Relaxed structures: P63/mmc Ru(10-10) on Pbcn MgTe2O5(010)

7 cells of Ru(10-10) on 2 of MgTe2O5(010), with [1-21-1] along [101]; the film is strained by +4.5% and +1.7% in the plane and −1.6% along its normal. The learned potential PET-MAD placed the film on the substrate, for up to three pairs of terminations. DFT then relaxed up to 6 Å on each side of the interface, with the rest of the substrate held and the rest of the film rigid, and the same atoms of each slab alone.

The interface (Mg16O80Ru70Te32), relaxed in r2SCAN+rVV10:
198
Lattice="5.9394 7.2171 0 -5.9394 7.2171 0 0 0 44.8" pbc="T T F"
O 0.073 1.145 6.511
O -3.048 6.09 6.515
O 2.891 6.09 6.515
O 0.073 8.362 6.511
O 1.482 3.613 6.562
O 1.482 10.83 6.562
Mg -1.486 7.225 6.866
Mg 4.454 7.225 6.866
Te 0.037 2.694 7.528
Te -3.013 4.533 7.522
Te 2.926 4.533 7.522
Te 0.037 9.911 7.528
O -0.942 5.818 8.131
O -2.03 8.628 8.135
O 3.909 8.628 8.135
O -0.942 13.035 8.131
O 1.053 2.221 9.061
O -4.027 4.995 9.061
O 1.913 4.995 9.061
O 1.053 9.438 9.061
Te 0.027 6.255 9.674
Te -2.995 8.178 9.677
Te 2.944 8.178 9.677
Te 0.027 13.472 9.674
O -0.268 4.669 10.61
O -1.482 7.222 10.603
O 4.457 7.222 10.603
O -2.704 9.763 10.614
O 3.236 9.763 10.614
O -0.268 11.886 10.61
Mg 1.484 3.606 10.668
Mg 1.484 10.823 10.668
Mg -1.485 3.609 11.902
Mg -1.485 10.826 11.902
O 0.295 2.534 12.001
O -3.265 4.683 12.001
O 2.674 4.683 12.001
O -4.455 7.217 11.955
O 1.485 7.217 11.955
O 0.295 9.751 12.001
Te 0.034 0.96 12.944
Te -3.004 6.257 12.944
Te 2.935 6.257 12.944
Te 0.034 8.177 12.944
O -1.09 4.985 13.469
O -1.88 9.449 13.469
O 4.059 9.449 13.469
O -1.09 12.202 13.469
O 1.09 1.376 14.431
O -4.059 5.841 14.431
O 1.88 5.841 14.431
O 1.09 8.593 14.431
Te -0.035 4.569 14.956
Te -2.935 9.865 14.956
Te 3.004 9.865 14.956
Te -0.035 11.786 14.956
O -1.485 3.609 15.946
O -0.295 6.142 15.899
O -2.674 8.292 15.899
O 3.265 8.292 15.899
O -1.485 10.826 15.946
O -0.295 13.359 15.899
Mg -4.455 7.217 15.999
Mg 1.485 7.217 15.999
O 1.485 3.609 17.248
Mg -1.485 7.217 17.195
Mg 4.454 7.217 17.195
O 1.485 10.826 17.248
O 0.295 1.075 17.295
O -3.265 6.142 17.295
O 2.674 6.142 17.295
O 0.295 8.292 17.295
Te 0.034 2.648 18.238
Te -3.004 4.569 18.238
Te 2.935 4.569 18.238
Te 0.034 9.865 18.238
O -1.09 5.841 18.763
O -1.88 8.593 18.763
O 4.059 8.593 18.763
O -1.09 13.058 18.763
O 1.09 2.232 19.725
O -4.059 4.985 19.725
O 1.88 4.985 19.725
O 1.09 9.449 19.725
Te -0.035 6.257 20.25
Te -2.935 8.177 20.25
Te 3.004 8.177 20.25
Te -0.035 13.474 20.25
O -0.295 4.683 21.192
O -1.485 7.217 21.239
O 4.454 7.217 21.239
O -2.674 9.751 21.192
O 3.265 9.751 21.192
O -0.295 11.9 21.192
Mg 1.485 3.609 21.292
Mg 1.485 10.826 21.292
O 0.208 2.524 22.471
Mg -1.486 3.624 22.511
O 1.704 7.31 22.541
Mg -1.5 10.686 22.541
O 2.631 4.636 22.563
O -3.214 4.687 22.618
O -4.462 7.22 22.569
O 0.315 9.756 22.579
Te 0.064 1.031 23.535
Te -2.897 6.319 23.454
Te 0.296 8.148 23.501
Te 3.187 6.025 23.647
O -0.847 5.097 24.127
O -1.958 9.215 24.11
O -1.861 2.424 24.296
O -1.569 11.829 24.412
O 1.164 1.654 24.884
O -3.78 5.942 25.042
O 1.34 8.731 25
O 1.934 5.926 25.083
Te -2.545 10.205 25.559
Te 0.104 4.614 25.656
Te 2.892 10.161 25.652
Mg -4.217 7.458 26.118
Mg 1.594 7.419 26.449
O -1.577 4.033 26.642
O -0.893 10.154 26.603
O -0.021 6.228 26.687
O -2.878 8.606 26.777
O 3.155 8.73 26.906
Te -0.03 12.154 26.901
O -0.011 14.36 26.858
Ru -0.214 0.589 28.62
Ru -1.916 4.665 28.593
Ru 0.643 5.65 28.628
Ru -3.529 8.899 28.646
Ru -0.922 9.63 28.632
Ru 1.495 10.834 28.621
Ru 3.197 6.593 28.66
Ru 3.587 9.214 29.223
Ru 0.281 3.024 29.31
Ru 2.737 4.164 29.312
Ru -3.934 6.145 29.328
Ru -1.47 7.177 29.308
Ru 1.085 8.258 29.346
Ru -0.623 12.329 29.354
Ru -3.125 4.084 30.81
Ru -0.613 5.108 30.789
Ru 1.945 6.199 30.839
Ru 4.487 7.193 30.828
Ru -4.847 8.202 30.819
Ru -2.291 9.278 30.815
Ru 0.232 10.313 30.842
Ru -1.065 2.587 31.513
Ru 1.512 3.587 31.546
Ru -2.75 6.701 31.537
Ru 2.378 8.754 31.548
Ru -0.18 7.7 31.553
Ru -1.9 11.838 31.574
Ru 0.663 12.891 31.556
Ru -0.189 0.511 33.126
Ru -1.886 4.625 33.121
Ru 0.657 5.651 33.136
Ru 3.208 6.684 33.141
Ru -3.58 8.751 33.131
Ru -1.024 9.771 33.137
Ru 1.514 10.81 33.136
Ru 0.24 3.078 33.845
Ru 2.785 4.109 33.845
Ru -4.002 6.171 33.845
Ru -1.457 7.202 33.845
Ru 1.088 8.233 33.845
Ru 3.634 9.264 33.845
Ru -0.608 12.357 33.845
Ru -3.153 4.106 35.434
Ru -0.608 5.137 35.434
Ru 1.937 6.168 35.434
Ru 4.483 7.199 35.434
Ru -4.85 8.23 35.434
Ru -2.305 9.261 35.434
Ru 0.24 10.292 35.434
Ru -1.033 2.559 36.177
Ru 1.512 3.59 36.177
Ru -2.73 6.683 36.177
Ru -0.185 7.714 36.177
Ru 2.361 8.745 36.177
Ru -1.882 11.838 36.177
Ru 0.664 12.869 36.177
Ru -0.183 0.498 37.69
Ru -1.88 4.622 37.69
Ru 0.665 5.653 37.69
Ru 3.21 6.684 37.69
Ru -3.577 8.747 37.69
Ru -1.032 9.778 37.69
Ru 1.513 10.809 37.69
Ru 0.239 3.076 38.299
Ru 2.785 4.107 38.299
Ru -4.003 6.169 38.299
Ru -1.458 7.2 38.299
Ru 1.088 8.231 38.299
Ru 3.633 9.262 38.299
Ru -0.609 12.355 38.299

The strained slab of P63/mmc Ru(10-10) alone (Ru70), relaxed in r2SCAN+rVV10:
70
Lattice="5.9394 7.2171 0 -5.9394 7.2171 0 0 0 23.04" pbc="T T F"
Ru -0.175 0.507 6.728
Ru -1.872 4.631 6.728
Ru 0.674 5.662 6.728
Ru 3.219 6.693 6.728
Ru -3.569 8.755 6.728
Ru -1.023 9.786 6.728
Ru 1.522 10.817 6.728
Ru 0.251 3.084 7.315
Ru 2.796 4.115 7.315
Ru -3.992 6.177 7.315
Ru -1.446 7.208 7.315
Ru 1.099 8.239 7.315
Ru 3.645 9.27 7.315
Ru -0.598 12.364 7.315
Ru -3.143 4.114 8.857
Ru -0.598 5.145 8.857
Ru 1.948 6.176 8.857
Ru 4.493 7.207 8.857
Ru -4.84 8.238 8.857
Ru -2.295 9.269 8.857
Ru 0.251 10.3 8.857
Ru -1.022 2.569 9.57
Ru 1.523 3.6 9.57
Ru -2.719 6.693 9.57
Ru -0.174 7.724 9.57
Ru 2.372 8.755 9.57
Ru -1.871 11.848 9.57
Ru 0.675 12.879 9.57
Ru -0.173 0.507 11.172
Ru -1.87 4.631 11.172
Ru 0.675 5.662 11.172
Ru 3.22 6.693 11.172
Ru -3.567 8.755 11.172
Ru -1.022 9.786 11.172
Ru 1.524 10.817 11.172
Ru 0.251 3.085 11.874
Ru 2.796 4.116 11.874
Ru -3.992 6.178 11.874
Ru -1.446 7.209 11.874
Ru 1.099 8.24 11.874
Ru 3.645 9.271 11.874
Ru -0.598 12.364 11.874
Ru -3.143 4.113 13.463
Ru -0.597 5.144 13.463
Ru 1.948 6.175 13.463
Ru 4.494 7.206 13.463
Ru -4.84 8.237 13.463
Ru -2.294 9.268 13.463
Ru 0.251 10.299 13.463
Ru -1.022 2.567 14.206
Ru 1.523 3.598 14.206
Ru -2.719 6.691 14.206
Ru -0.174 7.722 14.206
Ru 2.372 8.753 14.206
Ru -1.871 11.846 14.206
Ru 0.675 12.877 14.206
Ru -0.173 0.506 15.719
Ru -1.87 4.63 15.719
Ru 0.676 5.661 15.719
Ru 3.221 6.692 15.719
Ru -3.567 8.754 15.719
Ru -1.021 9.785 15.719
Ru 1.524 10.816 15.719
Ru 0.25 3.084 16.328
Ru 2.796 4.115 16.328
Ru -3.992 6.177 16.328
Ru -1.447 7.208 16.328
Ru 1.098 8.239 16.328
Ru 3.644 9.27 16.328
Ru -0.599 12.363 16.328
